Relaxed point defects in MgBe2S3 (Cc)

Each is one defect in a periodic cell, named by the atoms that it adds and removes. Nearby atoms may have rearranged, and its site needn't be the most stable one. Unless it was free, the lattice is the bulk crystal's, which may come from another functional.

V in place of one Be atom (Be15Mg8S24V, charge +3), loosely relaxed in r2SCAN:
48
Lattice="-5.0787 5.4885 5.8917 -5.0787 -5.4885 5.8917 7.4506 5.4885 5.8854" pbc="T T T"
Mg -0.983 -0.978 2.93
S -2.056 1.12 3.48
S 1.034 2.522 3.638
Mg -2.087 0.954 5.843
V 1.211 2.672 5.804
Be -2.113 4.565 5.777
Be 4.437 4.71 5.786
Mg -5.088 -4.534 5.917
Be -5.059 -0.908 5.874
S 0.045 4.362 6.436
S -3.061 -1.154 6.47
S -3.107 2.959 6.635
S 3.21 2.973 6.625
S 0.323 0.891 6.664
Be -6.248 -2.634 8.704
Be -2.786 6.266 8.741
Mg -2.874 -0.86 8.814
Be -6.036 0.926 8.791
Be -2.95 2.806 8.773
Be 3.385 6.407 8.791
Mg 0.255 4.512 8.946
Be 0.241 0.953 8.965
Be 3.365 2.8 8.998
S -4.044 1.135 9.404
S 2.25 1.113 9.4
S -0.853 6.609 9.361
S -6.903 -0.872 9.595
S -0.601 -0.875 9.582
S -7.177 2.526 9.6
S -0.942 2.542 9.573
S -3.757 4.602 9.577
S 2.544 4.609 9.605
S 2.218 7.998 9.57
Be -7.026 2.676 11.735
Be -0.776 2.677 11.733
Be -3.797 4.446 11.657
Mg -0.694 6.381 11.739
Be 2.336 8.141 11.706
Mg -3.84 1.087 11.764
S -1.859 4.368 12.33
S 1.268 9.837 12.328
S -7.846 0.874 12.534
S -1.59 0.879 12.543
S -5.039 3.002 12.532
S 1.224 2.963 12.495
S 1.544 6.371 12.554
Be -4.827 2.826 14.671
Mg -1.76 4.504 14.72

V in place of one Be atom (Be15Mg8S24V, charge +1, atomic moments summing to 1.8 μB), loosely relaxed in r2SCAN:
48
Lattice="-5.0787 5.4885 5.8917 -5.0787 -5.4885 5.8917 7.4506 5.4885 5.8854" pbc="T T T"
Mg -0.974 -0.966 2.939
S -2.075 1.125 3.479
S 1.005 2.534 3.507
V 1.227 2.648 5.814
Be -1.992 4.581 5.815
Mg -2.036 0.957 5.851
Be 4.422 4.63 5.853
S -3.051 -1.14 6.426
S 0.025 4.483 6.483
S -3.083 2.964 6.63
S 0.252 0.759 6.702
S 3.353 2.967 6.701
Be -6.148 -2.651 8.721
Be -2.87 6.349 8.743
Mg -2.886 -0.912 8.785
Be -6.023 0.915 8.796
Be -2.94 2.817 8.779
Be 3.37 6.409 8.789
Be 0.221 0.91 8.87
Be 3.368 2.818 8.88
Mg 0.211 4.535 8.895
S -4.02 1.122 9.388
S 2.239 1.124 9.382
S -0.906 6.615 9.406
S -6.905 -0.879 9.585
S -0.625 -0.894 9.623
S -7.166 2.528 9.598
S -0.935 2.533 9.576
S -3.762 4.601 9.597
S 2.512 4.611 9.598
S 2.205 8.011 9.579
Be -7.024 2.661 11.737
Be -0.788 2.678 11.725
Be -3.865 4.498 11.725
Be 2.396 4.579 11.734
Be 2.364 8.164 11.725
Mg -3.853 1.024 11.763
Mg 2.371 0.992 11.769
Mg -0.7 6.403 11.78
S -1.876 4.368 12.336
S 1.316 9.877 12.333
S -7.868 0.878 12.523
S -1.586 0.886 12.544
S -5.037 2.94 12.546
S 1.211 2.975 12.485
S 1.563 6.376 12.549
Be -4.871 2.81 14.694
Mg -1.755 4.518 14.724

V in place of one Be atom (Be15Mg8S24V, charge -1, atomic moments summing to 2.9 μB), loosely relaxed in r2SCAN:
48
Lattice="-5.0787 5.4885 5.8917 -5.0787 -5.4885 5.8917 7.4506 5.4885 5.8854" pbc="T T T"
Mg -0.97 -0.947 2.942
S 0.852 2.43 3.295
S -2.136 1.104 3.495
V 1.397 2.805 5.608
Be -1.95 4.592 5.813
Mg -5.067 -4.46 5.885
Be -5.03 -0.892 5.873
Mg -1.907 0.957 5.888
Be 4.424 4.6 5.884
S -3.033 -1.103 6.503
S -0.03 4.511 6.518
S -3.068 2.944 6.609
S 0.338 0.783 6.675
S 3.461 3.012 6.827
Be -6.187 -2.699 8.656
Be -2.954 6.34 8.71
Be -6.022 0.922 8.808
Be 0.256 0.885 8.776
Be -2.94 2.801 8.76
Be 3.335 6.393 8.794
Be 3.413 2.835 8.894
Mg 0.171 4.556 8.866
Mg -2.941 -1.039 8.972
S -4.019 1.114 9.357
S 2.263 1.133 9.392
S -0.933 2.517 9.546
S -0.981 6.636 9.454
S -6.915 -0.89 9.556
S -0.596 -0.887 9.63
S -3.765 4.563 9.606
S 2.482 4.614 9.628
S 2.185 8.009 9.585
S -7.13 2.549 9.66
Mg -3.865 0.912 11.731
Be -0.813 2.675 11.687
Be 2.383 8.169 11.735
Be -7.011 2.686 11.793
Be -3.896 4.531 11.775
Mg -0.75 6.453 11.84
S -1.878 4.361 12.337
S 1.368 9.91 12.335
S 1.166 2.988 12.427
S -7.873 0.874 12.496
S -1.59 0.894 12.542
S -5.008 2.892 12.558
S 1.547 6.39 12.554
Be -4.905 2.807 14.705
Mg -1.77 4.52 14.726

V in place of one Be atom (Be15Mg8S24V, charge -3, atomic moments summing to 2.9 μB), loosely relaxed in r2SCAN:
48
Lattice="-5.0787 5.4885 5.8917 -5.0787 -5.4885 5.8917 7.4506 5.4885 5.8854" pbc="T T T"
Mg -0.917 -0.967 2.879
S 0.87 2.421 3.353
S -2.099 1.07 3.516
Be 3.438 4.565 5.541
V 1.514 2.904 5.641
Be -1.979 4.596 5.842
Mg -5.096 -4.524 5.917
Be -5.018 -0.883 5.928
Mg -1.85 0.92 5.915
Be -5.052 2.683 5.883
S -3.015 -1.102 6.578
S -3.039 2.9 6.599
S -0.117 4.457 6.583
S 0.406 0.815 6.65
S 3.529 3.039 6.941
Be -6.146 -2.716 8.689
Be 0.298 0.885 8.745
Be -2.932 2.814 8.746
Be -2.921 6.392 8.737
Be -6.052 0.948 8.774
Be 3.363 6.395 8.805
Mg 0.199 4.535 8.885
Be 3.438 2.872 8.959
Mg -2.914 -1.027 9.143
S -4.062 1.167 9.29
S 2.295 1.159 9.421
S -0.899 6.64 9.372
S -0.498 -0.884 9.532
S -6.909 -0.887 9.57
S -0.923 2.499 9.57
S -3.715 4.582 9.595
S 2.243 8.009 9.586
S -7.109 2.578 9.698
S 2.493 4.631 9.682
Mg -3.823 0.689 11.632
Be -0.814 2.667 11.716
Be -6.974 2.695 11.823
Be -3.857 4.537 11.76
Mg -0.906 6.565 11.753
S -1.841 4.388 12.335
S 1.437 9.862 12.333
S -7.887 0.895 12.498
S -4.935 2.838 12.489
S 1.185 2.969 12.455
S 1.465 6.377 12.524
S -1.615 0.937 12.578
Be -4.837 2.811 14.635
Mg -1.763 4.543 14.728

V in place of one Be atom (Be15Mg8S24V, charge -2, atomic moments summing to 3.2 μB), loosely relaxed in r2SCAN:
48
Lattice="-5.0787 5.4885 5.8917 -5.0787 -5.4885 5.8917 7.4506 5.4885 5.8854" pbc="T T T"
Mg -0.947 -0.94 2.94
S 0.863 2.401 3.322
S -2.128 1.099 3.502
V 1.445 2.747 5.627
Be -1.95 4.595 5.824
Mg -5.06 -4.444 5.884
Be -5.05 -0.867 5.895
Mg -1.899 0.964 5.903
Be 4.424 4.607 5.891
S -3.046 -1.096 6.529
S -0.053 4.461 6.514
S -3.093 2.939 6.605
S 0.33 0.77 6.692
S 3.485 3.064 6.87
Be -6.155 -2.706 8.67
Be -2.923 6.366 8.742
Be -6.04 0.925 8.784
Be 0.255 0.875 8.77
Be -2.947 2.796 8.76
Mg 0.201 4.519 8.835
Be 3.341 6.399 8.798
Be 3.43 2.863 8.905
Mg -2.937 -1.069 9.034
S -4.034 1.109 9.336
S 2.273 1.149 9.392
S -0.908 6.609 9.367
S -6.909 -0.893 9.558
S -0.571 -0.9 9.628
S -0.935 2.507 9.552
S -3.744 4.562 9.603
S 2.207 8.024 9.585
S -7.115 2.564 9.671
S 2.488 4.628 9.651
Mg -3.884 0.842 11.716
Be -0.821 2.678 11.693
Mg -0.943 6.525 11.749
Be 2.354 8.16 11.743
Be -7.01 2.691 11.804
Be -3.887 4.549 11.77
S -1.876 4.36 12.339
S 1.374 9.93 12.335
S 1.162 2.989 12.433
S -7.878 0.877 12.493
S -1.603 0.905 12.544
S -4.99 2.881 12.529
S 1.446 6.397 12.527
Be -4.875 2.798 14.675
Mg -1.756 4.54 14.72

V in place of one Be atom (Be15Mg8S24V, atomic moments summing to 2.5 μB), loosely relaxed in r2SCAN:
48
Lattice="-5.0787 5.4885 5.8917 -5.0787 -5.4885 5.8917 7.4506 5.4885 5.8854" pbc="T T T"
Mg -0.982 -0.957 2.949
S 0.923 2.528 3.353
S -2.098 1.131 3.469
V 1.355 2.628 5.694
Be -1.938 4.585 5.812
Mg -5.069 -4.474 5.897
Mg -1.945 0.982 5.852
Be 4.427 4.599 5.909
S -3.039 -1.108 6.391
S 0.031 4.474 6.469
S -3.068 2.961 6.623
S 0.274 0.744 6.733
S 3.442 2.968 6.821
Be -6.166 -2.652 8.664
Be -2.92 6.361 8.724
Mg -2.907 -0.935 8.753
Be -6.016 0.913 8.807
Be 0.222 0.884 8.847
Be -2.94 2.818 8.775
Mg 0.19 4.538 8.843
Be 3.352 6.408 8.791
Be 3.394 2.821 8.908
S -4.012 1.116 9.388
S 2.239 1.124 9.407
S -0.954 6.614 9.446
S -6.918 -0.88 9.565
S -7.137 2.53 9.637
S -0.941 2.53 9.562
S -3.775 4.595 9.61
S 2.489 4.619 9.601
S 2.185 8.013 9.589
S -0.657 -0.909 9.661
Be -0.808 2.679 11.701
Be 2.396 4.595 11.723
Be 2.382 8.17 11.736
Mg -3.878 0.989 11.772
Be -7.013 2.665 11.76
Be -3.894 4.52 11.77
Mg -0.706 6.417 11.826
S -1.885 4.363 12.34
S 1.35 9.896 12.342
S 1.18 2.99 12.437
S -7.863 0.872 12.509
S -1.596 0.887 12.545
S -5.035 2.92 12.574
S 1.571 6.384 12.557
Be -4.907 2.801 14.723
Mg -1.774 4.523 14.73

V in place of one Be atom (Be31Mg16S48V, charge +2, atomic moments summing to 0.9 μB), relaxed in r2SCAN:
96
Lattice="3.8927 0 -11.7803 -12.5292 0 0.0063 -6.2646 10.9771 0.0032" pbc="T T T"
Mg -2.372 0.955 -11.761
S -6.61 4.37 -11.224
S -0.343 4.375 -11.223
S -9.746 9.855 -11.224
S -3.475 9.853 -11.233
S -6.348 0.878 -11.023
S -0.08 0.884 -11.01
S -9.784 2.962 -11.039
S -3.504 2.952 -11.028
S -9.48 6.374 -11.006
S -3.22 6.37 -11.016
S -12.907 8.443 -11.033
S -6.646 8.455 -11.029
Be -6.383 0.824 -8.924
Be -0.2 0.91 -8.88
Be -9.763 2.843 -8.934
Be -3.345 2.815 -8.883
Mg -6.434 4.599 -8.869
Be -9.595 6.419 -8.879
Be -3.315 6.417 -8.885
Be -12.752 8.292 -8.894
Be -6.496 8.321 -8.884
Mg -3.361 9.994 -8.857
Mg -0.247 4.532 -8.845
Mg -9.597 9.994 -8.846
S -4.437 1.114 -8.274
S 1.817 1.114 -8.287
S -7.59 6.615 -8.279
S -1.32 6.618 -8.276
S -7.64 2.522 -8.173
S -1.347 2.53 -8.088
S -10.469 4.619 -8.061
S -4.168 4.606 -8.073
S -10.749 8.024 -8.089
S -4.488 8.014 -8.089
S -13.587 10.09 -8.083
S -7.315 10.098 -8.059
Be -10.686 4.596 -5.96
Be -4.204 4.663 -5.971
Be -13.64 9.958 -5.976
Mg -4.259 0.894 -5.907
Mg -10.701 0.951 -5.904
V -7.428 2.678 -5.947
Be -1.205 2.674 -5.944
Mg -13.71 6.463 -5.888
Mg -7.386 6.586 -5.915
Be -10.592 8.156 -5.943
Be -4.325 8.161 -5.95
Be -7.429 10.066 -5.926
S -2.265 4.376 -5.321
S -8.56 4.466 -5.298
S -11.683 9.849 -5.318
S -5.43 9.833 -5.316
S -8.332 0.814 -5.122
S -2.003 0.896 -5.11
S -11.719 2.967 -5.128
S -5.374 2.979 -5.092
S -11.418 6.379 -5.116
S -5.133 6.365 -5.12
S -14.849 8.451 -5.142
S -8.603 8.472 -5.13
Be -2.128 0.907 -2.966
Be -11.59 2.825 -2.962
Be -11.54 6.4 -2.964
Be -5.25 6.41 -2.967
Be -14.69 8.305 -2.975
Be -8.436 8.314 -2.972
Mg -2.161 4.532 -2.927
Mg -11.545 9.986 -2.923
Mg -5.31 10.002 -2.927
Be -8.414 0.918 -2.835
Be -5.281 2.805 -2.835
Mg -8.424 4.542 -2.829
S -6.395 1.103 -2.381
S -0.124 1.12 -2.387
S -9.534 6.616 -2.385
S -3.255 6.617 -2.388
S -9.565 2.54 -2.181
S -3.283 2.53 -2.181
S -12.395 4.607 -2.166
S -6.117 4.605 -2.166
S -12.693 8.013 -2.189
S -6.43 8.005 -2.198
S -15.534 10.091 -2.175
S -9.256 10.096 -2.172
Mg -12.547 0.961 0.003
Be -9.406 2.672 -0.014
Be -3.162 2.67 -0.028
Be -12.514 4.588 -0.027
Be -6.239 4.579 -0.01
Mg -15.662 6.458 0.004
Mg -9.407 6.476 0.005
Be -12.547 8.157 -0.032
Be -6.283 8.153 -0.042
Be -15.638 10.047 -0.025
Be -9.374 10.066 -0.031
